Relaxed surfaces of CdI (R-3m)

Miller indices refer to the conventional cell with roughly a = 4.2 Å, c = 28.5 Å. A slab's termination, or an adsorbate's site, needn't be the most stable one. Unless it was free, the lattice is the bulk crystal's, which may come from another functional.

A (0001) slab (4 Cd and 4 I atoms), relaxed in r2SCAN:
8
Lattice="4.3281 0 0 -2.164 3.7482 0 0 0 29.9877" pbc="T T F"
I 0 0 7.19
Cd 0 2.499 8.822
Cd 0 2.499 11.489
I 2.164 1.249 13.121
I 0 2.499 16.867
Cd 2.164 1.249 18.498
Cd 2.164 1.249 21.166
I 0 0 22.798

A (1 0 -1 10) slab (14 Cd and 14 I atoms), relaxed in r2SCAN:
28
Lattice="4.3281 0 0 0 15.8032 0 0 0 31.3098" pbc="T T F"
I 0 13.663 7.163
Cd 2.164 11.982 8.321
I 2.164 0.785 9.527
Cd 2.164 9.85 9.93
Cd 0 14.633 10.088
I 0 8.017 10.184
I 0 3.797 11.771
Cd 0 12.91 12.139
Cd 2.164 1.841 12.354
I 2.164 10.994 12.744
I 2.164 6.75 14.054
Cd 2.164 0.185 14.442
Cd 0 4.774 14.604
I 0 14.004 14.926
I 0 9.699 16.384
Cd 0 3.125 16.706
Cd 2.164 7.714 16.868
I 2.164 1.149 17.255
I 2.164 12.709 18.566
Cd 2.164 6.058 18.955
Cd 0 10.793 19.17
I 0 4.102 19.538
I 0 15.686 21.126
Cd 0 9.07 21.222
Cd 2.164 13.853 21.38
I 2.164 7.115 21.782
Cd 2.164 11.72 22.989
I 0 10.039 24.146

A (0 1 -1 11) slab (14 Cd and 14 I atoms), relaxed in r2SCAN with the first 18 atoms held:
28
Lattice="4.3281 0 0 2.164 16.8084 0 0 0 33.6153" pbc="T T F"
I 2.164 14.542 11.506
I 4.328 5.235 13.478
Cd 4.328 2.252 13.583
Cd 4.328 14.46 13.559
I 4.328 11.478 13.664
I 2.164 2.17 15.636
Cd 2.164 11.396 15.717
Cd 4.328 15.996 15.74
I 2.164 8.413 15.821
I 2.164 15.914 17.794
Cd 4.328 8.331 17.875
Cd 2.164 12.931 17.898
I 4.328 5.348 17.979
Cd 2.164 5.266 20.033
I 4.328 12.849 19.952
I 2.164 2.283 20.137
Cd 4.328 9.867 20.056
I 2.164 9.784 22.11
I 4.328 4.027 7.186
Cd 2.164 3.723 8.994
I 2.164 0.71 9.34
Cd 4.328 0.743 11.358
Cd 2.164 4.641 11.501
Cd 4.328 2.877 22.114
Cd 2.164 6.775 22.257
I 4.328 6.809 24.275
Cd 4.328 3.795 24.622
I 2.164 3.491 26.429

A (10-17) slab (12 Cd and 12 I atoms), relaxed in r2SCAN:
24
Lattice="4.3281 0 0 -2.164 13.0433 0 0 0 30.4068" pbc="T T F"
I 2.164 3.508 7.158
Cd 0 1.655 8.023
I 0 10.458 9.137
Cd 2.164 12.309 9.22
I 0 5.98 9.997
Cd 2.164 3.956 10.201
Cd 2.164 1.9 11.919
I 2.164 12.947 12.189
I 2.164 8.563 12.725
Cd 0 6.534 12.958
Cd 0 4.537 14.727
I 2.164 2.496 14.856
I 0 11.024 15.551
Cd 2.164 8.983 15.68
Cd 2.164 6.987 17.449
I 0 4.957 17.682
I 0 0.574 18.218
Cd 0 11.62 18.488
Cd 0 9.564 20.205
I 2.164 7.541 20.41
Cd 0 1.211 21.187
I 2.164 3.062 21.27
Cd 2.164 11.865 22.384
I 0 10.012 23.249
